Relaxed structures: HfMoCu

In HfMoCu, every Mo atom was replaced by Nb, Ta or W. Each began in the structure of HfMoCu, and the atoms and the lattice relaxed within its symmetry.

HfMoCu (P4/nmm), relaxed in PBEsol (our DFT code):
{"group": "P4/nmm", "origin": 2, "cell": {"a": 3.214, "c": 9.169}, "sites": [["Cu", "2c", 0.25, 0.25, 0.0659], ["Hf", "2c", 0.25, 0.25, 0.7675], ["Mo", "2c", 0.25, 0.25, 0.4196]]}

HfMoCu (P4/nmm), relaxed in MS-PBEl (VASP):
{"group": "P4/nmm", "origin": 2, "cell": {"a": 3.225, "c": 9.208}, "sites": [["Cu", "2c", 0.25, 0.25, 0.0651], ["Hf", "2c", 0.25, 0.25, 0.7678], ["Mo", "2c", 0.25, 0.25, 0.4195]]}

HfMoCu (P4/nmm), relaxed in HSE12 (our DFT code):
{"group": "P4/nmm", "origin": 2, "cell": {"a": 3.243, "c": 9.254}, "sites": [["Cu", "2c", 0.25, 0.25, 0.0659], ["Hf", "2c", 0.25, 0.25, 0.765], ["Mo", "2c", 0.25, 0.25, 0.4212]]}

HfNbCu (P4/nmm), relaxed in PBEsol (our DFT code):
{"group": "P4/nmm", "origin": 2, "cell": {"a": 3.293, "c": 9.244}, "sites": [["Cu", "2c", 0.25, 0.25, 0.0668], ["Hf", "2c", 0.25, 0.25, 0.7728], ["Nb", "2c", 0.25, 0.25, 0.4183]]}

HfNbCu (P4/nmm), relaxed in AM05 (VASP):
{"group": "P4/nmm", "origin": 2, "cell": {"a": 3.288, "c": 9.235}, "sites": [["Cu", "2c", 0.25, 0.25, 0.067], ["Hf", "2c", 0.25, 0.25, 0.7722], ["Nb", "2c", 0.25, 0.25, 0.4183]]}

HfNbCu (P4/nmm), relaxed in MS-PBEl (VASP):
{"group": "P4/nmm", "origin": 2, "cell": {"a": 3.311, "c": 9.273}, "sites": [["Cu", "2c", 0.25, 0.25, 0.067], ["Hf", "2c", 0.25, 0.25, 0.773], ["Nb", "2c", 0.25, 0.25, 0.4182]]}

HfNbCu (P4/nmm), relaxed in HSE12 (our DFT code):
{"group": "P4/nmm", "origin": 2, "cell": {"a": 3.346, "c": 9.283}, "sites": [["Cu", "2c", 0.25, 0.25, 0.0675], ["Hf", "2c", 0.25, 0.25, 0.7701], ["Nb", "2c", 0.25, 0.25, 0.421]]}

HfTaCu (P4/nmm), relaxed in PBEsol (our DFT code):
{"group": "P4/nmm", "origin": 2, "cell": {"a": 3.298, "c": 9.254}, "sites": [["Cu", "2c", 0.25, 0.25, 0.0671], ["Hf", "2c", 0.25, 0.25, 0.7733], ["Ta", "2c", 0.25, 0.25, 0.4176]]}

HfTaCu (P4/nmm), relaxed in AM05 (VASP):
{"group": "P4/nmm", "origin": 2, "cell": {"a": 3.293, "c": 9.251}, "sites": [["Cu", "2c", 0.25, 0.25, 0.0672], ["Hf", "2c", 0.25, 0.25, 0.7729], ["Ta", "2c", 0.25, 0.25, 0.4174]]}

HfTaCu (P4/nmm), relaxed in r2SCAN (our DFT code):
{"group": "P4/nmm", "origin": 2, "cell": {"a": 3.322, "c": 9.315}, "sites": [["Cu", "2c", 0.25, 0.25, 0.0674], ["Hf", "2c", 0.25, 0.25, 0.7738], ["Ta", "2c", 0.25, 0.25, 0.4178]]}

HfTaCu (P4/nmm), relaxed in MS-PBEl (VASP):
{"group": "P4/nmm", "origin": 2, "cell": {"a": 3.308, "c": 9.275}, "sites": [["Cu", "2c", 0.25, 0.25, 0.0671], ["Hf", "2c", 0.25, 0.25, 0.7727], ["Ta", "2c", 0.25, 0.25, 0.4184]]}

HfTaCu (P4/nmm), relaxed in HSE06 (our DFT code):
{"group": "P4/nmm", "origin": 2, "cell": {"a": 3.359, "c": 9.266}, "sites": [["Cu", "2c", 0.25, 0.25, 0.0685], ["Hf", "2c", 0.25, 0.25, 0.7707], ["Ta", "2c", 0.25, 0.25, 0.42]]}

HfTaCu (P4/nmm), relaxed in HSE12 (our DFT code):
{"group": "P4/nmm", "origin": 2, "cell": {"a": 3.363, "c": 9.257}, "sites": [["Cu", "2c", 0.25, 0.25, 0.0687], ["Hf", "2c", 0.25, 0.25, 0.7706], ["Ta", "2c", 0.25, 0.25, 0.4202]]}

HfWCu (P4/nmm), relaxed in AM05 (VASP):
{"group": "P4/nmm", "origin": 2, "cell": {"a": 3.216, "c": 9.186}, "sites": [["Cu", "2c", 0.25, 0.25, 0.0665], ["Hf", "2c", 0.25, 0.25, 0.7681], ["W", "2c", 0.25, 0.25, 0.4193]]}

HfWCu (P4/nmm), relaxed in r2SCAN (our DFT code):
{"group": "P4/nmm", "origin": 2, "cell": {"a": 3.242, "c": 9.247}, "sites": [["Cu", "2c", 0.25, 0.25, 0.0664], ["Hf", "2c", 0.25, 0.25, 0.7684], ["W", "2c", 0.25, 0.25, 0.4199]]}

HfWCu (P4/nmm), relaxed in MS-PBEl (VASP):
{"group": "P4/nmm", "origin": 2, "cell": {"a": 3.224, "c": 9.23}, "sites": [["Cu", "2c", 0.25, 0.25, 0.0651], ["Hf", "2c", 0.25, 0.25, 0.7681], ["W", "2c", 0.25, 0.25, 0.4196]]}

HfWCu (P4/nmm), relaxed in HSE06 (our DFT code):
{"group": "P4/nmm", "origin": 2, "cell": {"a": 3.253, "c": 9.274}, "sites": [["Cu", "2c", 0.25, 0.25, 0.066], ["Hf", "2c", 0.25, 0.25, 0.767], ["W", "2c", 0.25, 0.25, 0.421]]}

HfWCu (P4/nmm), relaxed in HSE12 (our DFT code):
{"group": "P4/nmm", "origin": 2, "cell": {"a": 3.254, "c": 9.265}, "sites": [["Cu", "2c", 0.25, 0.25, 0.0659], ["Hf", "2c", 0.25, 0.25, 0.7668], ["W", "2c", 0.25, 0.25, 0.4211]]}

HfNbCu (P4/nmm), held on the lattice of HfMoCu, relaxed in PBEsol (our DFT code):
{"group": "P4/nmm", "origin": 2, "cell": {"a": 3.214, "c": 9.169}, "sites": [["Cu", "2c", 0.25, 0.25, 0.0654], ["Hf", "2c", 0.25, 0.25, 0.7733], ["Nb", "2c", 0.25, 0.25, 0.4176]]}

HfNbCu (P4/nmm), held on the lattice of HfMoCu, relaxed in AM05 (VASP):
{"group": "P4/nmm", "origin": 2, "cell": {"a": 3.21, "c": 9.158}, "sites": [["Cu", "2c", 0.25, 0.25, 0.0656], ["Hf", "2c", 0.25, 0.25, 0.7729], ["Nb", "2c", 0.25, 0.25, 0.4176]]}

HfNbCu (P4/nmm), held on the lattice of HfMoCu, relaxed in r2SCAN (our DFT code):
{"group": "P4/nmm", "origin": 2, "cell": {"a": 3.237, "c": 9.229}, "sites": [["Cu", "2c", 0.25, 0.25, 0.0654], ["Hf", "2c", 0.25, 0.25, 0.7739], ["Nb", "2c", 0.25, 0.25, 0.4177]]}

HfNbCu (P4/nmm), held on the lattice of HfMoCu, relaxed in MS-PBEl (VASP):
{"group": "P4/nmm", "origin": 2, "cell": {"a": 3.225, "c": 9.209}, "sites": [["Cu", "2c", 0.25, 0.25, 0.0649], ["Hf", "2c", 0.25, 0.25, 0.7736], ["Nb", "2c", 0.25, 0.25, 0.4174]]}

HfNbCu (P4/nmm), held on the lattice of HfMoCu, relaxed in HSE06 (our DFT code):
{"group": "P4/nmm", "origin": 2, "cell": {"a": 3.244, "c": 9.258}, "sites": [["Cu", "2c", 0.25, 0.25, 0.0651], ["Hf", "2c", 0.25, 0.25, 0.7715], ["Nb", "2c", 0.25, 0.25, 0.4194]]}

HfNbCu (P4/nmm), held on the lattice of HfMoCu, relaxed in HSE12 (our DFT code):
{"group": "P4/nmm", "origin": 2, "cell": {"a": 3.243, "c": 9.253}, "sites": [["Cu", "2c", 0.25, 0.25, 0.065], ["Hf", "2c", 0.25, 0.25, 0.7715], ["Nb", "2c", 0.25, 0.25, 0.4194]]}
